Relaxed structures from a DFT study of these cases:
- Si in place of one N atom in the top plane of the N-terminated ε-TaN(10-11) surface
- Si in place of one N atom 0.8 Å below the N-terminated ε-TaN(10-11) surface
- Si in place of one N atom 2.4 Å below the N-terminated ε-TaN(10-11) surface
- Si in place of one N atom 4.8 Å below the N-terminated ε-TaN(10-11) surface

They can include metastable forms, forms that only their symmetry keeps from distorting, and reference structures, such as a clean host or a free molecule. Many lattices were held, and may come from another functional. Learned potentials proposed many of the starting structures, and made any amorphous part.

A slab (44 N, 1 Si and 45 Ta atoms), relaxed in rev-vdW-DF2 with the first 33 atoms held:
90
Lattice="9.488 0 0 -3.4012 8.8574 0 0 0 25.2" pbc="T T F"
N 0.359 2.33 5.5
N 5.551 5.282 5.5
N 1.255 8.235 5.5
Ta 6.535 0.306 6.053
Ta 2.239 3.258 6.053
Ta -2.057 6.211 6.053
Ta 0.359 0.523 6.462
N 7.238 2.316 6.462
Ta 5.551 3.475 6.462
N 2.942 5.268 6.462
Ta 1.254 6.428 6.462
N -1.355 8.221 6.462
Ta 3.671 0.74 6.87
Ta -0.625 3.692 6.87
Ta 4.566 6.645 6.87
N 3.864 2.828 7.423
N -0.433 5.78 7.423
N 4.759 8.732 7.423
N 5.551 0.68 7.949
N 1.254 3.633 7.949
N 6.446 6.585 7.949
Ta 7.431 1.608 8.502
Ta 3.134 4.561 8.502
Ta -1.162 7.513 8.502
N 2.942 0.666 8.91
Ta 1.254 1.825 8.91
N -1.355 3.619 8.91
Ta 6.446 4.778 8.91
N 3.837 6.571 8.91
Ta 2.15 7.73 8.91
Ta 4.566 2.043 9.318
Ta 0.27 4.995 9.318
Ta 5.462 7.948 9.318
N -0.429 1.18 9.877
N 4.763 4.13 9.877
N 0.467 7.084 9.878
N 6.446 1.982 10.405
N 2.148 4.932 10.406
N -2.145 7.885 10.406
Ta 4.03 5.865 10.949
Ta 8.329 2.918 10.953
Ta -0.264 8.821 10.952
Ta 6.449 0.176 11.358
N 3.838 1.972 11.37
Ta 2.154 3.128 11.362
N -0.458 4.925 11.372
Ta -2.141 6.082 11.362
N 4.732 7.877 11.361
Ta 0.276 0.397 11.77
Ta 5.465 3.35 11.778
Ta 1.166 6.301 11.777
N 0.469 2.49 12.324
N 5.659 5.441 12.323
N 1.363 8.393 12.322
N 3.048 6.237 12.848
N 2.157 0.331 12.855
N 7.348 3.295 12.852
Ta 4.036 1.269 13.423
Ta -0.263 4.219 13.428
Ta 4.924 7.171 13.406
N 9.036 0.317 13.794
Ta 7.361 1.48 13.799
N 4.742 3.272 13.819
Ta 3.053 4.429 13.818
N 0.44 6.218 13.817
Ta -1.242 7.387 13.831
Ta 1.165 1.687 14.227
Ta 6.351 4.658 14.231
Ta 2.064 7.602 14.223
N 6.531 6.747 14.742
N 5.672 0.842 14.756
N 1.359 3.786 14.776
N 3.051 1.612 15.304
N -1.253 4.57 15.323
N 3.937 7.515 15.29
Ta 4.958 2.639 15.893
Ta 0.668 5.58 15.892
Ta 5.807 8.537 15.862
Ta 8.198 2.715 16.221
Ta 3.885 5.667 16.228
Ta -0.302 8.621 16.232
N 0.42 1.632 16.264
N 5.606 4.619 16.299
N 1.383 7.557 16.28
Ta 6.377 0.152 16.561
Ta 2.074 3.057 16.579
Ta -2.292 6.06 16.563
N 6.549 2.044 17.12
N 2.239 4.965 17.123
Si -1.939 7.999 18.067

A slab (44 N, 1 Si and 45 Ta atoms), relaxed in rev-vdW-DF2 with the first 33 atoms held:
90
Lattice="9.488 0 0 -3.4012 8.8574 0 0 0 25.2" pbc="T T F"
N 0.359 2.33 5.5
N 5.551 5.282 5.5
N 1.255 8.235 5.5
Ta 6.535 0.306 6.053
Ta 2.239 3.258 6.053
Ta -2.057 6.211 6.053
Ta 0.359 0.523 6.462
N 7.238 2.316 6.462
Ta 5.551 3.475 6.462
N 2.942 5.268 6.462
Ta 1.254 6.428 6.462
N -1.355 8.221 6.462
Ta 3.671 0.74 6.87
Ta -0.625 3.692 6.87
Ta 4.566 6.645 6.87
N 3.864 2.828 7.423
N -0.433 5.78 7.423
N 4.759 8.732 7.423
N 5.551 0.68 7.949
N 1.254 3.633 7.949
N 6.446 6.585 7.949
Ta 7.431 1.608 8.502
Ta 3.134 4.561 8.502
Ta -1.162 7.513 8.502
N 2.942 0.666 8.91
Ta 1.254 1.825 8.91
N -1.355 3.619 8.91
Ta 6.446 4.778 8.91
N 3.837 6.571 8.91
Ta 2.15 7.73 8.91
Ta 4.566 2.043 9.318
Ta 0.27 4.995 9.318
Ta 5.462 7.948 9.318
N -0.43 1.182 9.872
N 4.763 4.13 9.878
N 0.467 7.081 9.88
N 6.447 1.981 10.408
N 2.146 4.933 10.406
N -2.142 7.884 10.401
Ta 4.025 5.866 10.945
Ta -0.261 8.82 10.95
Ta 8.329 2.919 10.957
N 4.73 7.879 11.35
Ta 6.446 0.176 11.361
N 3.844 1.973 11.371
Ta 2.158 3.131 11.367
N -0.463 4.926 11.381
Ta -2.146 6.082 11.36
Ta 0.284 0.401 11.755
Ta 5.467 3.35 11.78
Ta 1.16 6.298 11.785
N 0.47 2.499 12.324
N 5.652 5.433 12.315
N 1.363 8.39 12.328
N 2.167 0.335 12.841
N 7.35 3.287 12.862
N 3.037 6.234 12.851
Ta 4.053 1.27 13.424
Ta 4.909 7.165 13.381
Ta -0.269 4.223 13.453
N 9.044 0.318 13.75
Ta 7.366 1.477 13.818
N 4.742 3.274 13.826
Ta 3.043 4.422 13.807
N 0.425 6.226 13.837
Ta -1.255 7.39 13.833
Ta 1.195 1.687 14.209
Ta 6.356 4.654 14.231
Ta 2.049 7.621 14.234
N 6.51 6.722 14.725
N 5.677 0.832 14.785
N 1.356 3.791 14.776
N 3.921 7.498 15.23
N 3.078 1.593 15.304
N -1.267 4.574 15.399
Ta 5.851 8.544 15.78
Ta 4.98 2.611 15.885
Ta 0.641 5.602 15.934
Ta 8.239 2.683 16.228
Ta -0.446 8.587 16.184
N 0.523 1.581 16.293
N 5.595 4.601 16.253
Ta 3.897 5.699 16.315
N 1.29 7.616 16.263
Ta 6.488 0.04 16.621
Ta 2.086 3.078 16.564
Ta 7.063 6.109 16.608
N 6.599 1.998 17.107
N 2.206 4.975 17.141
Si 5.049 7.395 17.973

A slab (44 N, 1 Si and 45 Ta atoms), relaxed in rev-vdW-DF2 with the first 33 atoms held:
90
Lattice="9.488 0 0 -3.4012 8.8574 0 0 0 25.2" pbc="T T F"
N 0.359 2.33 5.5
N 5.551 5.282 5.5
N 1.255 8.235 5.5
Ta 6.535 0.306 6.053
Ta 2.239 3.258 6.053
Ta -2.057 6.211 6.053
Ta 0.359 0.523 6.462
N 7.238 2.316 6.462
Ta 5.551 3.475 6.462
N 2.942 5.268 6.462
Ta 1.254 6.428 6.462
N -1.355 8.221 6.462
Ta 3.671 0.74 6.87
Ta -0.625 3.692 6.87
Ta 4.566 6.645 6.87
N 3.864 2.828 7.423
N -0.433 5.78 7.423
N 4.759 8.732 7.423
N 5.551 0.68 7.949
N 1.254 3.633 7.949
N 6.446 6.585 7.949
Ta 7.431 1.608 8.502
Ta 3.134 4.561 8.502
Ta -1.162 7.513 8.502
N 2.942 0.666 8.91
Ta 1.254 1.825 8.91
N -1.355 3.619 8.91
Ta 6.446 4.778 8.91
N 3.837 6.571 8.91
Ta 2.15 7.73 8.91
Ta 4.566 2.043 9.318
Ta 0.27 4.995 9.318
Ta 5.462 7.948 9.318
N -0.43 1.177 9.88
N 4.762 4.133 9.877
N 0.468 7.082 9.877
N 6.447 1.982 10.402
N 2.151 4.934 10.406
N -2.152 7.881 10.408
Ta 8.329 2.918 10.948
Ta -0.272 8.814 10.944
Ta 4.034 5.87 10.96
Ta 6.456 0.177 11.358
N 3.833 1.967 11.352
Ta 2.15 3.129 11.357
N -0.457 4.931 11.365
Ta -2.151 6.078 11.372
N 4.735 7.873 11.385
Ta 0.262 0.392 11.782
Ta 5.465 3.348 11.766
Ta 1.178 6.306 11.778
N 0.463 2.489 12.321
N 5.656 5.436 12.342
N 1.373 8.389 12.315
N 2.135 0.327 12.844
N 7.352 3.303 12.844
N 3.061 6.245 12.867
Ta 4.014 1.242 13.377
Ta -0.251 4.236 13.41
Ta 4.936 7.161 13.465
N 9.018 0.313 13.839
Ta 7.351 1.498 13.817
N 4.736 3.229 13.761
Ta 3.088 4.428 13.801
N 0.452 6.247 13.808
Ta -1.258 7.38 13.818
Ta 1.134 1.704 14.224
Ta 2.081 7.612 14.247
Ta 6.366 4.629 14.25
N 5.644 0.837 14.723
N 1.38 3.813 14.744
N 6.546 6.723 14.816
N 2.981 1.588 15.241
N -1.207 4.616 15.254
N 3.952 7.485 15.416
Ta 4.772 2.595 15.793
Ta 0.698 5.642 15.879
Ta 5.835 8.569 15.934
Ta 8.159 2.798 16.238
Ta -0.418 8.642 16.233
N 0.411 1.721 16.282
Ta 3.993 5.54 16.26
N 1.341 7.629 16.299
Ta 2.053 3.115 16.542
Ta 6.326 0.242 16.552
Ta -2.072 6.068 16.599
N 2.28 5.036 17.088
N 6.38 2.247 17.174
N -2.06 7.99 17.16
Si 6.005 4.107 17.469

A slab (44 N, 1 Si and 45 Ta atoms), relaxed in rev-vdW-DF2 with the first 33 atoms held:
90
Lattice="9.488 0 0 -3.4012 8.8574 0 0 0 25.2" pbc="T T F"
N 0.359 2.33 5.5
N 5.551 5.282 5.5
N 1.255 8.235 5.5
Ta 6.535 0.306 6.053
Ta 2.239 3.258 6.053
Ta -2.057 6.211 6.053
Ta 0.359 0.523 6.462
N 7.238 2.316 6.462
Ta 5.551 3.475 6.462
N 2.942 5.268 6.462
Ta 1.254 6.428 6.462
N -1.355 8.221 6.462
Ta 3.671 0.74 6.87
Ta -0.625 3.692 6.87
Ta 4.566 6.645 6.87
N 3.864 2.828 7.423
N -0.433 5.78 7.423
N 4.759 8.732 7.423
N 5.551 0.68 7.949
N 1.254 3.633 7.949
N 6.446 6.585 7.949
Ta 7.431 1.608 8.502
Ta 3.134 4.561 8.502
Ta -1.162 7.513 8.502
N 2.942 0.666 8.91
Ta 1.254 1.825 8.91
N -1.355 3.619 8.91
Ta 6.446 4.778 8.91
N 3.837 6.571 8.91
Ta 2.15 7.73 8.91
Ta 4.566 2.043 9.318
Ta 0.27 4.995 9.318
Ta 5.462 7.948 9.318
N -0.428 1.179 9.884
N 4.767 4.132 9.876
N 0.468 7.081 9.872
N 6.444 1.983 10.404
N 2.151 4.918 10.4
N -2.153 7.884 10.409
Ta -0.258 8.834 10.932
Ta 8.325 2.912 10.959
Ta 4.037 5.86 10.953
Ta 6.445 0.18 11.356
N 3.841 1.984 11.362
Ta 2.145 3.12 11.368
N -0.459 4.913 11.377
Ta -2.148 6.078 11.38
N 4.726 7.88 11.356
Ta 0.254 0.4 11.792
Ta 5.461 3.352 11.783
Ta 1.187 6.287 11.761
N 0.459 2.484 12.346
N 1.365 8.393 12.312
N 5.649 5.432 12.353
N 2.153 0.413 12.798
N 3.036 6.224 12.843
N 7.351 3.272 12.852
Ta 4.021 1.268 13.419
Ta 4.839 7.211 13.417
Ta -0.271 4.195 13.456
Ta -0.995 7.445 13.606
Ta 7.318 1.482 13.84
N 4.717 3.247 13.827
Ta 3.048 4.418 13.816
N 0.522 6.14 13.809
N 8.972 0.34 13.871
Ta 2.033 7.597 14.24
Ta 1.128 1.667 14.272
Ta 6.368 4.545 14.287
N 5.613 0.826 14.783
N 1.368 3.757 14.776
Si 6.695 6.874 14.909
N 2.994 1.531 15.337
N 3.855 7.526 15.346
N -1.24 4.479 15.417
Ta 4.881 2.608 15.922
Ta 0.666 5.568 15.91
Ta 5.639 8.64 16.103
Ta 3.918 5.652 16.217
Ta -0.585 8.467 16.182
Ta 8.107 2.66 16.319
N 5.617 4.545 16.346
N 1.242 7.577 16.299
N 0.417 1.699 16.374
Ta 6.257 0.122 16.612
Ta 2.086 3.081 16.579
Ta -2.213 5.793 16.893
N 2.253 4.993 17.116
N 6.407 2.007 17.187
N -2.168 7.797 17.233

A slab (44 N, 1 Si and 45 Ta atoms), relaxed in rev-vdW-DF2 with the first 33 atoms held:
90
Lattice="9.488 0 0 -3.4012 8.8574 0 0 0 25.2" pbc="T T F"
N 0.359 2.33 5.5
N 5.551 5.282 5.5
N 1.255 8.235 5.5
Ta 6.535 0.306 6.053
Ta 2.239 3.258 6.053
Ta -2.057 6.211 6.053
Ta 0.359 0.523 6.462
N 7.238 2.316 6.462
Ta 5.551 3.475 6.462
N 2.942 5.268 6.462
Ta 1.254 6.428 6.462
N -1.355 8.221 6.462
Ta 3.671 0.74 6.87
Ta -0.625 3.692 6.87
Ta 4.566 6.645 6.87
N 3.864 2.828 7.423
N -0.433 5.78 7.423
N 4.759 8.732 7.423
N 5.551 0.68 7.949
N 1.254 3.633 7.949
N 6.446 6.585 7.949
Ta 7.431 1.608 8.502
Ta 3.134 4.561 8.502
Ta -1.162 7.513 8.502
N 2.942 0.666 8.91
Ta 1.254 1.825 8.91
N -1.355 3.619 8.91
Ta 6.446 4.778 8.91
N 3.837 6.571 8.91
Ta 2.15 7.73 8.91
Ta 4.566 2.043 9.318
Ta 0.27 4.995 9.318
Ta 5.462 7.948 9.318
N -0.438 1.164 9.888
N 4.768 4.13 9.887
N 0.467 7.088 9.884
N 6.425 1.96 10.403
N 2.155 5.021 10.366
N -2.138 7.858 10.395
Ta 8.231 2.962 10.932
Ta 4.033 5.871 10.961
Ta -0.262 8.797 10.977
Ta 2.419 3.217 11.2
Ta 6.444 0.166 11.379
N 3.922 1.901 11.39
N -0.5 4.959 11.383
Ta -2.173 6.078 11.383
N 4.705 7.842 11.39
Ta 0.272 0.244 11.83
Ta 5.456 3.336 11.81
Ta 1.147 6.299 11.801
Si 0.591 2.528 12.365
N 5.632 5.422 12.361
N 1.37 8.371 12.352
N 2.173 0.255 12.92
N 7.296 3.306 12.899
N 3.02 6.204 12.886
Ta 4.034 1.226 13.471
Ta -0.383 4.327 13.535
Ta 4.893 7.124 13.478
Ta 7.393 1.471 13.835
Ta 2.998 4.384 13.849
N 9.029 0.229 13.901
N 4.691 3.24 13.863
N 0.449 6.232 13.882
Ta -1.255 7.345 13.887
Ta 6.293 4.628 14.291
Ta 2.049 7.586 14.27
Ta 1.185 1.544 14.433
N 5.681 0.828 14.789
N 6.519 6.706 14.838
N 1.321 3.754 14.864
N 3.072 1.557 15.417
N -1.312 4.537 15.422
N 3.903 7.466 15.35
Ta 4.934 2.616 15.951
Ta 0.643 5.579 15.98
Ta 5.792 8.486 15.995
Ta 8.167 2.664 16.301
N 5.575 4.603 16.349
Ta 3.846 5.633 16.289
N 1.324 7.566 16.347
Ta -0.443 8.553 16.324
N 0.412 1.633 16.446
Ta 6.355 0.111 16.605
Ta -2.272 6.004 16.646
Ta 2.057 3.077 16.655
N 6.506 2.009 17.176
N 2.201 4.973 17.213
N -2.105 7.894 17.217
